Relaxed structures from a DFT study of imidazole adsorbed on Si(100)-(2×1), with one OH and one H on each dimer, and every OH on the same side of the row

They can include metastable forms and reference structures, such as a clean host or a free molecule. Learned potentials proposed many of the starting structures, and made any amorphous part.

A slab (C3H28N2O4Si56), relaxed in r2SCAN+rVV10 with the first 32 atoms held:
93
Lattice="10.8715 0 0 0 10.8715 0 0 0 32" pbc="T T F"
H 0.806 0.806 5.006
H 6.239 0.804 5
H 1.912 1.912 5.006
H 7.35 1.914 5
H 3.524 3.524 5.006
H 8.957 3.522 5
H 4.63 4.63 5.006
H 10.068 4.632 5
H 0.804 6.239 5
H 6.242 6.242 5.006
H 7.348 7.348 5.006
H 1.914 7.35 5
H 3.522 8.957 5
H 8.959 8.959 5.006
H 4.632 10.068 5
H 10.066 10.066 5.006
Si 0 0 5.928
Si 5.436 0 5.928
Si 2.718 2.718 5.928
Si 8.154 2.718 5.928
Si 0 5.436 5.928
Si 5.436 5.436 5.928
Si 2.718 8.154 5.928
Si 8.154 8.154 5.928
Si 4.077 1.359 7.287
Si 9.513 1.359 7.287
Si 1.359 4.077 7.287
Si 6.795 4.077 7.287
Si 4.077 6.795 7.287
Si 9.513 6.795 7.287
Si 1.359 9.513 7.287
Si 6.795 9.513 7.287
Si 8.133 0.025 8.644
Si 5.464 2.705 8.643
Si 10.847 2.739 8.644
Si 8.166 5.408 8.644
Si 2.698 5.461 8.644
Si 0.03 8.14 8.643
Si 5.411 8.174 8.645
Si 2.733 10.841 8.643
Si 1.346 1.345 9.921
Si 4.091 4.093 9.923
Si 6.778 6.781 9.926
Si 9.527 9.527 9.922
Si 6.802 1.367 10.078
Si 9.503 4.07 10.079
Si 1.369 6.806 10.079
Si 4.067 9.504 10.08
Si 2.751 2.685 11.194
Si 8.188 8.121 11.197
Si 10.855 0.018 11.285
Si 5.416 5.452 11.293
Si 0.006 5.434 11.446
Si 5.437 10.868 11.449
Si 8.156 2.713 11.501
Si 2.727 8.145 11.509
Si 1.452 3.985 12.619
Si 6.894 9.43 12.626
Si 4.025 1.422 12.715
Si 6.72 4.141 12.742
Si 9.459 6.851 12.714
Si 1.286 9.581 12.741
Si 9.569 1.306 12.813
Si 4.129 6.731 12.834
Si 2.205 0.533 13.913
Si 4.922 3.217 13.947
Si 7.666 5.934 13.933
Si 6.01 7.694 13.929
Si 10.349 8.655 13.935
Si 0.53 2.281 13.95
Si 3.152 4.875 13.971
Si 8.609 10.341 13.956
H 2.576 0.201 15.327
H 5.283 2.825 15.344
H 8.034 5.594 15.342
H 10.7 8.271 15.338
O 5.853 8.382 15.449
O 0.235 2.841 15.48
O 2.468 5.054 15.46
O 8.046 10.662 15.483
H 0.81 3.581 15.73
H 2.193 8.447 15.728
H 7.341 10.055 15.749
H 2.822 5.752 16.086
H 5.521 7.82 16.159
C 2.873 8.276 16.549
N 3.307 7.103 16.965
H 3.258 10.256 17.123
N 3.401 9.272 17.291
C 4.157 7.361 18.016
C 4.23 8.711 18.228
H 4.647 6.567 18.555
H 4.778 9.305 18.938

A slab (C3H28N2O4Si56), relaxed in r2SCAN+rVV10 with the first 32 atoms held:
93
Lattice="10.8715 0 0 0 10.8715 0 0 0 32" pbc="T T F"
H 0.806 0.806 5.006
H 6.239 0.804 5
H 1.912 1.912 5.006
H 7.35 1.914 5
H 3.524 3.524 5.006
H 8.957 3.522 5
H 4.63 4.63 5.006
H 10.068 4.632 5
H 0.804 6.239 5
H 6.242 6.242 5.006
H 7.348 7.348 5.006
H 1.914 7.35 5
H 3.522 8.957 5
H 8.959 8.959 5.006
H 4.632 10.068 5
H 10.066 10.066 5.006
Si 0 0 5.928
Si 5.436 0 5.928
Si 2.718 2.718 5.928
Si 8.154 2.718 5.928
Si 0 5.436 5.928
Si 5.436 5.436 5.928
Si 2.718 8.154 5.928
Si 8.154 8.154 5.928
Si 4.077 1.359 7.287
Si 9.513 1.359 7.287
Si 1.359 4.077 7.287
Si 6.795 4.077 7.287
Si 4.077 6.795 7.287
Si 9.513 6.795 7.287
Si 1.359 9.513 7.287
Si 6.795 9.513 7.287
Si 8.129 0.02 8.644
Si 5.455 2.686 8.643
Si 10.853 2.742 8.644
Si 8.181 5.422 8.642
Si 2.693 5.457 8.643
Si 0.011 8.13 8.646
Si 5.414 8.181 8.643
Si 2.746 10.856 8.644
Si 1.37 1.369 9.925
Si 4.069 4.065 9.915
Si 6.807 6.811 9.919
Si 9.493 9.502 9.932
Si 6.787 1.345 10.083
Si 9.522 4.085 10.075
Si 1.353 6.793 10.076
Si 4.083 9.52 10.082
Si 5.462 5.413 11.192
Si 0.024 10.845 11.211
Si 2.719 2.725 11.273
Si 8.132 8.163 11.291
Si 8.161 2.712 11.446
Si 0.004 5.439 11.493
Si 2.721 8.151 11.457
Si 5.445 10.854 11.51
Si 4.173 6.709 12.639
Si 9.592 1.269 12.654
Si 4.013 1.421 12.744
Si 6.749 4.144 12.692
Si 9.443 6.865 12.745
Si 1.296 9.57 12.72
Si 1.425 4.021 12.778
Si 6.834 9.425 12.832
Si 2.203 0.501 13.934
Si 0.469 2.188 13.925
Si 4.949 3.244 13.9
Si 3.259 4.973 13.933
Si 7.653 5.919 13.94
Si 10.372 8.666 13.948
Si 8.675 10.4 13.949
Si 5.887 7.57 14.011
H 2.516 0.129 15.344
H 5.364 2.942 15.308
H 8.019 5.507 15.33
H 10.752 8.31 15.35
O 8.284 0.085 15.474
O 10.731 2.481 15.458
O 2.935 5.474 15.488
O 5.312 7.67 15.54
H 8.893 0.753 15.811
H 3.542 6.173 15.777
H 6.017 0.483 15.926
H 0.332 3.128 15.989
H 5.139 8.551 16.021
C 5.167 0.234 16.544
N 4.726 9.89 16.796
N 4.435 1.148 17.22
H 4.556 2.146 17.158
C 3.668 10.029 17.658
C 3.472 0.481 17.934
H 3.112 9.178 18.014
H 2.752 0.995 18.547

A slab (C3H28N2O4Si56), relaxed in r2SCAN+rVV10 with the first 32 atoms held:
93
Lattice="10.8715 0 0 0 10.8715 0 0 0 32" pbc="T T F"
H 0.806 0.806 5.006
H 6.239 0.804 5
H 1.912 1.912 5.006
H 7.35 1.914 5
H 3.524 3.524 5.006
H 8.957 3.522 5
H 4.63 4.63 5.006
H 10.068 4.632 5
H 0.804 6.239 5
H 6.242 6.242 5.006
H 7.348 7.348 5.006
H 1.914 7.35 5
H 3.522 8.957 5
H 8.959 8.959 5.006
H 4.632 10.068 5
H 10.066 10.066 5.006
Si 0 0 5.928
Si 5.436 0 5.928
Si 2.718 2.718 5.928
Si 8.154 2.718 5.928
Si 0 5.436 5.928
Si 5.436 5.436 5.928
Si 2.718 8.154 5.928
Si 8.154 8.154 5.928
Si 4.077 1.359 7.287
Si 9.513 1.359 7.287
Si 1.359 4.077 7.287
Si 6.795 4.077 7.287
Si 4.077 6.795 7.287
Si 9.513 6.795 7.287
Si 1.359 9.513 7.287
Si 6.795 9.513 7.287
Si 8.132 0.025 8.643
Si 5.463 2.703 8.643
Si 10.847 2.739 8.642
Si 8.165 5.412 8.646
Si 2.698 5.46 8.644
Si 0.028 8.138 8.644
Si 5.412 8.175 8.645
Si 2.737 10.841 8.643
Si 1.351 1.348 9.915
Si 4.089 4.089 9.923
Si 6.777 6.785 9.931
Si 9.522 9.525 9.921
Si 6.799 1.365 10.078
Si 9.504 4.073 10.075
Si 1.37 6.805 10.079
Si 4.071 9.501 10.084
Si 2.746 2.688 11.2
Si 8.178 8.132 11.21
Si 10.869 0.008 11.269
Si 5.416 5.447 11.289
Si 0.007 5.433 11.447
Si 8.156 2.715 11.492
Si 2.729 8.142 11.51
Si 5.436 10.87 11.457
Si 1.445 3.984 12.634
Si 4.016 1.421 12.717
Si 6.721 4.139 12.741
Si 9.462 6.857 12.709
Si 6.875 9.426 12.66
Si 1.296 9.586 12.739
Si 9.578 1.299 12.779
Si 4.12 6.71 12.828
Si 2.218 0.516 13.94
Si 0.53 2.257 13.942
Si 4.929 3.207 13.947
Si 7.665 5.944 13.918
Si 5.969 7.676 13.945
Si 10.371 8.651 13.934
Si 8.63 10.332 13.93
Si 3.15 4.86 13.992
H 2.595 0.159 15.343
H 5.315 2.781 15.327
H 8.069 5.609 15.322
H 10.715 8.28 15.342
O 0.166 2.809 15.469
O 2.472 5.04 15.485
O 5.644 8.178 15.505
O 8.015 10.616 15.463
H 0.752 3.532 15.742
H 6.164 8.94 15.785
H 8.589 0.23 16.062
H 3.098 5.004 16.271
H 5.664 6.224 16.631
C 5.509 5.266 17.106
N 4.34 4.714 17.367
H 7.498 4.66 17.419
N 6.516 4.477 17.545
C 4.611 3.521 17.99
C 5.962 3.357 18.112
H 3.824 2.854 18.3
H 6.562 2.568 18.53

A slab (C3H28N2O4Si56), relaxed in r2SCAN+rVV10 with the first 32 atoms held:
93
Lattice="10.8715 0 0 0 10.8715 0 0 0 32" pbc="T T F"
H 0.806 0.806 5.006
H 6.239 0.804 5
H 1.912 1.912 5.006
H 7.35 1.914 5
H 3.524 3.524 5.006
H 8.957 3.522 5
H 4.63 4.63 5.006
H 10.068 4.632 5
H 0.804 6.239 5
H 6.242 6.242 5.006
H 7.348 7.348 5.006
H 1.914 7.35 5
H 3.522 8.957 5
H 8.959 8.959 5.006
H 4.632 10.068 5
H 10.066 10.066 5.006
Si 0 0 5.928
Si 5.436 0 5.928
Si 2.718 2.718 5.928
Si 8.154 2.718 5.928
Si 0 5.436 5.928
Si 5.436 5.436 5.928
Si 2.718 8.154 5.928
Si 8.154 8.154 5.928
Si 4.077 1.359 7.287
Si 9.513 1.359 7.287
Si 1.359 4.077 7.287
Si 6.795 4.077 7.287
Si 4.077 6.795 7.287
Si 9.513 6.795 7.287
Si 1.359 9.513 7.287
Si 6.795 9.513 7.287
Si 8.134 0.024 8.646
Si 5.471 2.697 8.642
Si 10.847 2.738 8.644
Si 8.17 5.406 8.643
Si 2.697 5.461 8.641
Si 0.023 8.146 8.647
Si 5.412 8.175 8.643
Si 2.731 10.844 8.644
Si 1.338 1.343 9.925
Si 4.093 4.085 9.909
Si 6.786 6.786 9.919
Si 9.52 9.531 9.938
Si 6.807 1.363 10.087
Si 9.502 4.062 10.081
Si 1.364 6.806 10.073
Si 4.072 9.51 10.077
Si 2.758 2.679 11.186
Si 8.175 8.127 11.214
Si 10.851 0.023 11.305
Si 5.427 5.441 11.263
Si 10.87 5.436 11.44
Si 8.165 2.704 11.518
Si 2.719 8.156 11.491
Si 5.444 10.864 11.459
Si 1.452 3.985 12.603
Si 4.02 1.416 12.714
Si 6.722 4.147 12.733
Si 9.455 6.847 12.715
Si 6.88 9.422 12.664
Si 1.291 9.584 12.746
Si 4.137 6.733 12.772
Si 9.567 1.297 12.863
Si 2.234 0.505 13.947
Si 0.578 2.269 13.945
Si 4.923 3.216 13.933
Si 3.181 4.887 13.902
Si 7.656 5.943 13.933
Si 5.958 7.671 13.947
Si 10.379 8.627 13.945
Si 8.627 10.283 13.994
H 2.614 0.16 15.349
H 5.251 2.852 15.343
H 8.033 5.584 15.336
H 10.74 8.241 15.342
O 2.494 5.118 15.418
O 0.359 2.927 15.478
O 5.533 8.131 15.484
H 7.793 2.958 15.565
O 8.129 10.359 15.569
H 0.973 3.659 15.652
H 7.601 0.238 15.888
H 6.16 8.733 15.905
H 3.039 5.54 16.088
C 7.899 2.405 16.487
H 9.964 2.64 16.773
N 6.936 1.743 17.106
N 9.073 2.32 17.15
C 7.532 1.215 18.228
C 8.858 1.556 18.265
H 6.975 0.619 18.931
H 9.647 1.324 18.959

A slab (C3H28N2O4Si56), relaxed in r2SCAN+rVV10 with the first 32 atoms held:
93
Lattice="10.8715 0 0 0 10.8715 0 0 0 32" pbc="T T F"
H 0.806 0.806 5.006
H 6.239 0.804 5
H 1.912 1.912 5.006
H 7.35 1.914 5
H 3.524 3.524 5.006
H 8.957 3.522 5
H 4.63 4.63 5.006
H 10.068 4.632 5
H 0.804 6.239 5
H 6.242 6.242 5.006
H 7.348 7.348 5.006
H 1.914 7.35 5
H 3.522 8.957 5
H 8.959 8.959 5.006
H 4.632 10.068 5
H 10.066 10.066 5.006
Si 0 0 5.928
Si 5.436 0 5.928
Si 2.718 2.718 5.928
Si 8.154 2.718 5.928
Si 0 5.436 5.928
Si 5.436 5.436 5.928
Si 2.718 8.154 5.928
Si 8.154 8.154 5.928
Si 4.077 1.359 7.287
Si 9.513 1.359 7.287
Si 1.359 4.077 7.287
Si 6.795 4.077 7.287
Si 4.077 6.795 7.287
Si 9.513 6.795 7.287
Si 1.359 9.513 7.287
Si 6.795 9.513 7.287
Si 8.134 0.014 8.644
Si 5.452 2.704 8.648
Si 10.849 2.741 8.642
Si 8.176 5.415 8.646
Si 2.71 5.453 8.643
Si 0.008 8.138 8.637
Si 5.412 8.177 8.645
Si 2.743 10.849 8.645
Si 1.361 1.362 9.919
Si 6.791 6.795 9.926
Si 9.501 9.502 9.943
Si 4.095 4.095 9.954
Si 1.356 6.799 10.039
Si 6.789 1.349 10.062
Si 9.515 4.078 10.079
Si 4.076 9.507 10.084
Si 2.727 2.714 11.242
Si 0.011 10.862 11.239
Si 5.461 5.462 11.293
Si 8.146 8.123 11.271
Si 0.031 5.443 11.448
Si 2.691 8.142 11.45
Si 8.146 2.703 11.452
Si 5.449 10.862 11.476
Si 9.581 1.287 12.702
Si 4.015 1.422 12.719
Si 1.431 4.007 12.723
Si 6.741 4.117 12.734
Si 4.091 6.726 12.724
Si 9.497 6.867 12.714
Si 6.885 9.439 12.746
Si 1.3 9.583 12.727
Si 2.209 0.517 13.926
Si 0.492 2.211 13.925
Si 4.944 3.199 13.946
Si 3.22 4.9 13.967
Si 8.144 5.481 14.03
Si 10.387 8.669 13.95
Si 8.67 10.384 13.96
Si 5.444 8.108 14.058
H 9.085 4.572 14.759
O 4.355 9.139 14.77
H 4.723 9.904 15.224
H 5.276 2.793 15.344
H 10.76 8.293 15.349
H 2.524 0.214 15.354
N 6.135 7.229 15.394
O 10.865 2.567 15.481
O 2.74 5.218 15.529
C 7.299 6.342 15.528
O 8.18 10.831 15.487
H 8.74 0.614 15.916
H 0.56 3.186 15.953
H 3.458 5.554 16.089
H 8.095 6.906 16.064
N 6.771 5.267 16.403
C 5.346 6.994 16.549
H 4.529 7.651 16.799
H 7.488 4.782 16.922
C 5.749 5.871 17.16
H 5.355 5.404 18.048
